Relaxed structures from a DFT study of one Fe atom on free-standing pristine hexagonal bilayer SiO2

They can include metastable forms and reference structures, such as a clean host or a free molecule. Learned potentials proposed many of the starting structures, and made any amorphous part.

A slab (1 Fe, 56 O and 28 Si atoms, net moment 2 μB), relaxed in r2SCAN+rVV10:
85
Lattice="13.1546 4.5569 0 -10.5236 9.1137 0 0 0 18" pbc="T T F"
O -1.301 2.285 5.716
O 1.331 2.272 5.7
O 3.962 2.284 5.703
O -5.235 4.557 5.7
O 0.025 4.558 5.699
O 5.287 4.557 5.703
O 10.55 4.557 5.682
O -6.561 6.829 5.704
O -3.931 6.841 5.703
O -1.3 6.83 5.703
O 1.332 6.841 5.702
O 3.963 6.83 5.702
O 6.594 6.84 5.701
O 9.225 6.83 5.715
O -7.866 9.114 5.703
O -2.605 9.114 5.7
O 2.657 9.113 5.698
O -3.93 11.388 5.701
O -1.298 11.398 5.716
O 1.33 11.386 5.716
O 3.962 11.4 5.7
Si 2.65 1.519 6.24
Si 0.023 3.041 6.24
Si 5.281 3.038 6.24
Si -5.242 6.076 6.24
Si 0.019 6.077 6.239
Si 5.281 6.075 6.24
Si 10.543 6.069 6.238
Si -7.873 7.595 6.24
Si -2.612 7.595 6.24
Si 2.651 7.595 6.239
Si 7.909 7.597 6.24
Si -2.615 10.631 6.241
Si 2.655 10.63 6.24
Si 0.02 12.159 6.238
O 0.028 3.046 7.85
O 0.019 6.074 7.85
O 2.65 7.598 7.85
O 2.647 1.521 7.851
O 5.283 3.036 7.851
O 10.542 6.026 7.854
O -5.242 6.073 7.851
O 5.283 6.076 7.851
O -7.875 7.594 7.851
O -2.612 7.598 7.851
O 7.904 7.6 7.851
O -2.618 10.628 7.851
O 2.661 10.626 7.85
O 0.019 12.202 7.854
Si 2.649 1.519 9.464
Si 0.028 3.046 9.461
Si 5.279 3.038 9.464
Si -5.242 6.076 9.464
Si 0.019 6.079 9.463
Si 5.279 6.074 9.463
Si 10.541 6.091 9.459
Si -7.872 7.596 9.464
Si -2.612 7.594 9.463
Si 2.651 7.594 9.462
Si 7.901 7.599 9.463
Si -2.621 10.629 9.463
Si 2.661 10.627 9.462
Si 0.019 12.137 9.46
O 1.3 2.22 9.999
O -1.332 2.347 9.98
O 3.93 2.338 9.996
O -5.176 4.557 9.999
O 0.09 4.561 9.999
O 5.349 4.556 9.996
O -6.59 6.779 9.996
O -1.33 6.778 9.996
O 3.928 6.771 9.995
O 9.186 6.772 9.984
O -3.96 6.892 9.996
O 1.299 6.899 9.995
O 6.557 6.895 9.999
O -7.805 9.114 9.996
O -2.545 9.113 9.999
O 2.724 9.111 9.999
O -3.965 11.332 9.999
O 1.302 11.326 9.98
O -1.336 11.455 9.985
O 3.934 11.451 9.999
O 10.621 4.557 10.053
Fe 10.832 4.557 12.318

A slab (1 Fe, 56 O and 28 Si atoms, net moment 2 μB), relaxed in r2SCAN+rVV10:
85
Lattice="13.1546 4.5569 0 -10.5236 9.1137 0 0 0 18" pbc="T T F"
O -1.304 2.256 5.684
O 1.327 2.255 5.719
O 3.958 2.258 5.701
O 0.015 4.533 5.718
O 5.277 4.534 5.705
O 10.536 4.534 5.719
O -6.566 6.811 5.706
O -3.936 6.814 5.706
O -1.305 6.809 5.704
O 1.327 6.813 5.704
O 3.958 6.811 5.706
O 6.589 6.814 5.703
O 9.22 6.809 5.718
O -7.88 9.09 5.702
O -2.616 9.09 5.705
O 2.644 9.09 5.707
O 7.908 9.091 5.704
O -3.935 11.367 5.705
O -1.305 11.37 5.701
O 1.328 11.368 5.702
O 3.958 11.37 5.706
Si 2.648 1.494 6.243
Si 0.006 3.011 6.241
Si 5.275 3.015 6.242
Si -5.25 6.053 6.243
Si 0.012 6.056 6.244
Si 5.274 6.053 6.243
Si 10.542 6.056 6.24
Si -7.881 7.572 6.243
Si -2.619 7.571 6.243
Si 2.643 7.571 6.243
Si 7.902 7.573 6.244
Si -2.619 10.609 6.242
Si 2.643 10.609 6.243
Si 0.012 12.123 6.243
O 2.655 1.491 7.853
O -0.032 2.991 7.857
O 5.273 3.014 7.853
O -5.25 6.051 7.854
O 0.012 6.061 7.855
O 5.277 6.054 7.854
O 10.579 6.079 7.856
O -7.881 7.575 7.854
O -2.618 7.571 7.854
O 2.641 7.569 7.854
O 7.898 7.574 7.854
O -2.616 10.611 7.853
O 2.641 10.611 7.854
O 0.012 12.116 7.853
Si 2.654 1.492 9.464
Si 0.023 3.024 9.462
Si 5.277 3.016 9.466
Si 10.523 6.046 9.462
Si -5.251 6.055 9.467
Si 0.01 6.063 9.466
Si 5.274 6.053 9.466
Si -7.881 7.572 9.467
Si -2.622 7.573 9.466
Si 2.643 7.571 9.467
Si 7.897 7.578 9.466
Si -2.62 10.609 9.465
Si 2.645 10.609 9.467
Si 0.012 12.116 9.464
O 3.998 2.195 10.002
O 1.37 2.321 9.981
O 6.627 2.319 9.998
O -0.067 4.537 9.988
O 5.206 4.534 9.999
O 10.459 4.529 9.982
O -3.901 6.752 9.999
O 1.362 6.753 10.002
O 6.623 6.753 10.002
O -6.531 6.874 9.999
O -1.271 6.877 10.002
O 3.992 6.87 9.999
O 9.256 6.879 9.988
O -7.949 9.091 10.002
O -2.694 9.091 9.998
O 2.576 9.09 9.999
O 7.833 9.093 10.002
O -1.268 11.303 10.002
O 3.994 11.309 9.999
O 1.363 11.427 10.002
O -1.262 2.183 10.056
Fe -1.119 1.956 12.316

A slab (1 Fe, 56 O and 28 Si atoms, net moment 2 μB), relaxed in r2SCAN+rVV10:
85
Lattice="13.1546 4.5569 0 -10.5236 9.1137 0 0 0 18" pbc="T T F"
O -1.335 2.298 5.716
O 1.296 2.284 5.681
O 3.928 2.295 5.715
O 6.559 2.284 5.7
O -5.27 4.569 5.701
O -0.009 4.568 5.715
O 5.252 4.569 5.7
O 10.517 4.568 5.699
O -6.595 6.841 5.698
O -1.334 6.841 5.7
O 3.928 6.842 5.702
O 9.189 6.841 5.698
O -3.964 6.853 5.702
O 1.298 6.852 5.7
O 6.558 6.853 5.702
O -7.899 9.126 5.716
O -2.639 9.126 5.703
O 2.623 9.126 5.703
O -1.334 11.411 5.703
O 1.297 11.398 5.703
O 3.927 11.411 5.699
Si 2.609 1.534 6.237
Si -0.009 3.046 6.238
Si 5.25 3.052 6.24
Si -5.276 6.087 6.238
Si -0.015 6.091 6.24
Si 5.246 6.088 6.239
Si 10.504 6.085 6.239
Si -7.907 7.602 6.239
Si -2.646 7.607 6.239
Si 2.616 7.607 6.24
Si 7.877 7.606 6.238
Si -2.646 10.645 6.24
Si 2.616 10.645 6.24
Si -0.015 12.163 6.24
O -5.278 6.089 7.849
O 10.497 6.082 7.85
O -7.906 7.595 7.85
O 7.88 7.605 7.849
O 2.573 1.556 7.854
O 0.028 3.025 7.854
O 5.255 3.054 7.851
O -0.016 6.096 7.851
O 5.246 6.086 7.85
O -2.643 7.605 7.85
O 2.614 7.606 7.851
O -2.649 10.646 7.851
O 2.619 10.647 7.851
O -0.015 12.165 7.851
Si 2.629 1.525 9.459
Si -0.027 3.058 9.459
Si 5.256 3.057 9.462
Si -5.275 6.086 9.462
Si -0.014 6.098 9.462
Si 5.246 6.091 9.463
Si 10.498 6.081 9.461
Si -7.906 7.595 9.461
Si -2.646 7.607 9.463
Si 2.617 7.609 9.463
Si 7.876 7.607 9.462
Si -2.646 10.644 9.463
Si 2.616 10.646 9.463
Si -0.014 12.162 9.463
O -1.37 2.349 9.98
O 3.898 2.356 9.984
O -5.207 4.568 9.995
O 0.056 4.572 9.984
O 5.316 4.573 9.999
O 10.572 4.567 9.998
O -6.623 6.786 9.999
O -1.364 6.792 9.999
O 3.898 6.791 9.996
O 9.155 6.787 9.999
O -3.993 6.903 9.995
O 1.268 6.908 9.999
O 6.526 6.91 9.995
O -7.834 9.122 9.979
O -2.583 9.126 9.996
O 2.683 9.127 9.996
O -3.993 11.349 9.999
O 1.268 11.347 9.996
O -1.362 11.458 9.996
O 3.899 11.461 9.998
O 1.263 2.226 10.053
Fe 1.164 2.051 12.319

A slab (1 Fe, 56 O and 28 Si atoms, net moment 2 μB), relaxed in r2SCAN+rVV10:
85
Lattice="13.1546 4.5569 0 -10.5236 9.1137 0 0 0 18" pbc="T T F"
O 3.967 2.22 6.846
O -0.072 4.547 6.844
O 10.38 4.563 6.836
O -6.53 6.906 6.841
O 3.97 6.901 6.849
O 9.222 6.907 6.841
O -2.706 9.107 6.849
O 4.014 11.279 6.835
O 1.354 11.473 6.834
O -1.312 2.229 6.854
O 1.333 2.323 6.86
O 6.604 2.337 6.852
O 5.181 4.555 6.857
O -3.906 6.762 6.853
O 1.342 6.768 6.85
O 6.595 6.776 6.854
O -1.281 6.891 6.855
O -7.952 9.103 6.854
O 2.53 9.117 6.881
O 7.803 9.116 6.854
O -1.278 11.315 6.883
Si 2.621 1.51 7.39
Si -0.017 3.027 7.39
Si 5.248 3.034 7.388
Si -5.263 6.076 7.388
Si -0.005 6.062 7.388
Si 5.248 6.076 7.389
Si 10.495 6.081 7.387
Si -7.887 7.584 7.387
Si -2.632 7.588 7.389
Si 2.617 7.588 7.39
Si 7.875 7.598 7.388
Si -2.646 10.623 7.39
Si 2.636 10.643 7.372
Si -0.006 12.166 7.373
O 2.657 1.526 9
O 5.256 3.03 9
O -0.023 3.065 9
O -5.259 6.078 9
O -0.001 6.064 9
O 5.239 6.078 9
O 10.445 6.09 9
O -7.855 7.544 9
O -2.631 7.598 9
O 2.622 7.587 9
O 7.872 7.596 9
O -2.65 10.624 9
O 2.604 10.721 9
O 0.077 12.177 9.001
Fe 2.385 13.262 8.999
Si 2.621 1.51 10.61
Si -0.017 3.027 10.61
Si 5.248 3.034 10.613
Si -5.263 6.076 10.612
Si -0.005 6.062 10.612
Si 5.247 6.076 10.612
Si 10.495 6.081 10.614
Si -7.887 7.584 10.613
Si -2.632 7.588 10.612
Si 2.617 7.588 10.61
Si 7.875 7.598 10.612
Si -2.646 10.623 10.61
Si 2.635 10.644 10.628
Si -0.007 12.166 10.628
O -1.313 2.229 11.146
O 1.333 2.322 11.14
O 6.603 2.336 11.148
O 5.182 4.555 11.143
O -3.906 6.764 11.147
O 1.341 6.769 11.15
O 6.594 6.778 11.147
O -1.282 6.889 11.145
O -7.951 9.104 11.146
O 2.531 9.117 11.119
O 7.805 9.116 11.147
O -1.279 11.316 11.118
O 3.966 2.221 11.154
O -0.07 4.547 11.156
O 10.381 4.563 11.165
O -6.53 6.905 11.159
O 3.969 6.899 11.151
O 9.222 6.906 11.16
O -2.705 9.107 11.151
O 4.013 11.28 11.164
O 1.354 11.473 11.166

A slab (1 Fe, 56 O and 28 Si atoms, net moment 2 μB), relaxed in r2SCAN+rVV10:
85
Lattice="13.1546 4.5569 0 -10.5236 9.1137 0 0 0 18" pbc="T T F"
O 3.881 2.329 6.844
O -1.403 2.4 6.835
O 0.049 4.574 6.841
O 10.595 4.558 6.834
O -6.638 6.781 6.845
O 6.513 6.891 6.849
O -2.583 9.12 6.848
O 2.696 9.101 6.841
O -4.012 11.328 6.85
O 1.23 11.27 6.835
O 1.253 2.243 6.854
O 5.307 4.548 6.855
O -5.218 4.556 6.851
O -1.378 6.783 6.853
O 3.883 6.757 6.853
O 9.139 6.757 6.882
O -4.009 6.898 6.856
O 1.252 6.908 6.853
O -7.866 9.114 6.859
O 3.887 11.432 6.854
O -1.384 11.475 6.881
Si 2.593 1.522 7.389
Si 5.226 3.029 7.387
Si -0.031 3.058 7.387
Si -5.293 6.079 7.387
Si -0.026 6.086 7.388
Si 5.235 6.066 7.388
Si 10.512 6.083 7.372
Si -7.926 7.592 7.389
Si -2.659 7.6 7.388
Si 2.61 7.59 7.388
Si 7.856 7.596 7.389
Si -2.665 10.634 7.39
Si 2.604 10.616 7.387
Si -0.009 12.146 7.372
O 2.623 1.546 8.999
O 5.23 3.026 8.999
O -0.048 3.106 9
Fe 12.653 4.559 9.001
O 10.564 6.015 8.999
O -5.292 6.07 8.999
O -0.03 6.088 9
O 5.245 6.071 8.999
O -7.894 7.568 8.999
O -2.661 7.609 8.999
O 2.614 7.587 9
O 7.855 7.601 8.999
O -2.662 10.63 8.999
O 2.586 10.568 9
O 0.042 12.213 8.999
Si 2.593 1.522 10.61
Si 5.226 3.029 10.612
Si -0.031 3.059 10.613
Si -5.293 6.079 10.612
Si -0.026 6.087 10.612
Si 5.236 6.066 10.611
Si 10.513 6.082 10.627
Si -7.926 7.592 10.61
Si -2.659 7.6 10.611
Si 2.61 7.589 10.612
Si 7.857 7.596 10.609
Si -2.664 10.634 10.609
Si 2.605 10.615 10.613
Si -0.009 12.146 10.627
O 1.254 2.244 11.145
O 5.306 4.548 11.144
O -5.219 4.556 11.148
O -1.378 6.785 11.146
O 3.884 6.758 11.147
O 9.14 6.759 11.117
O -4.008 6.897 11.143
O 1.253 6.907 11.146
O -7.865 9.114 11.14
O -4.011 11.33 11.149
O 3.887 11.432 11.145
O -1.383 11.473 11.118
O 3.881 2.328 11.155
O -1.402 2.398 11.165
O 0.048 4.574 11.159
O 10.591 4.558 11.166
O -6.638 6.782 11.153
O 6.514 6.89 11.15
O -2.585 9.12 11.151
O 2.695 9.101 11.159
O 1.231 11.272 11.164

A slab (56 O and 28 Si atoms), relaxed in r2SCAN+rVV10:
84
Lattice="13.1546 4.5569 0 -10.5236 9.1137 0 0 0 18" pbc="T T F"
O 10.518 4.557 6.85
O -1.284 2.256 6.852
O 1.347 2.299 6.853
O 3.978 2.257 6.853
O 6.609 2.301 6.852
O -0.006 4.556 6.852
O 5.256 4.558 6.853
O -3.915 6.816 6.852
O 1.347 6.813 6.853
O 6.609 6.815 6.852
O -6.546 6.856 6.853
O -1.284 6.857 6.853
O 3.978 6.858 6.853
O 9.24 6.856 6.852
O -7.898 9.113 6.853
O -2.635 9.115 6.853
O 2.623 9.114 6.853
O 7.89 9.114 6.852
O -1.284 11.372 6.852
O 1.347 11.415 6.852
O 3.978 11.37 6.852
Si 2.65 1.519 7.389
Si 0.019 3.037 7.389
Si 5.281 3.039 7.389
Si -5.242 6.076 7.389
Si 0.019 6.075 7.389
Si 5.281 6.077 7.389
Si 10.543 6.075 7.388
Si -7.874 7.594 7.389
Si -2.611 7.596 7.389
Si 2.65 7.595 7.389
Si 7.912 7.595 7.389
Si -2.612 10.634 7.389
Si 2.65 10.633 7.389
Si 0.019 12.153 7.388
O 2.65 1.518 9.001
O 0.019 3.037 9
O 5.281 3.039 9.001
O -5.242 6.076 9
O 0.019 6.075 9
O 5.281 6.077 9.001
O 10.543 6.073 9
O -7.874 7.594 9.001
O -2.611 7.596 9
O 2.649 7.595 9.001
O 7.912 7.594 9
O -2.612 10.635 9
O 2.65 10.633 9
O 0.02 12.155 9
Si 2.65 1.518 10.612
Si 0.019 3.037 10.612
Si 5.281 3.039 10.612
Si -5.242 6.076 10.612
Si 0.019 6.075 10.612
Si 5.281 6.077 10.612
Si 10.543 6.075 10.612
Si -7.874 7.594 10.612
Si -2.611 7.596 10.612
Si 2.649 7.595 10.612
Si 7.912 7.595 10.612
Si -2.612 10.634 10.612
Si 2.65 10.633 10.612
Si 0.019 12.153 10.612
O -1.307 2.297 11.148
O 1.323 2.258 11.148
O 3.954 2.298 11.148
O -5.216 4.557 11.148
O 0.04 4.556 11.148
O 5.303 4.558 11.148
O -6.57 6.814 11.148
O -1.307 6.816 11.148
O 3.955 6.818 11.149
O 9.215 6.814 11.148
O -3.939 6.857 11.148
O 1.324 6.852 11.148
O 6.585 6.856 11.149
O -7.851 9.113 11.148
O -2.588 9.115 11.148
O 2.669 9.114 11.148
O -3.938 11.374 11.149
O -1.308 11.414 11.148
O 1.324 11.374 11.148
O 3.954 11.41 11.149
O 10.566 4.557 11.15
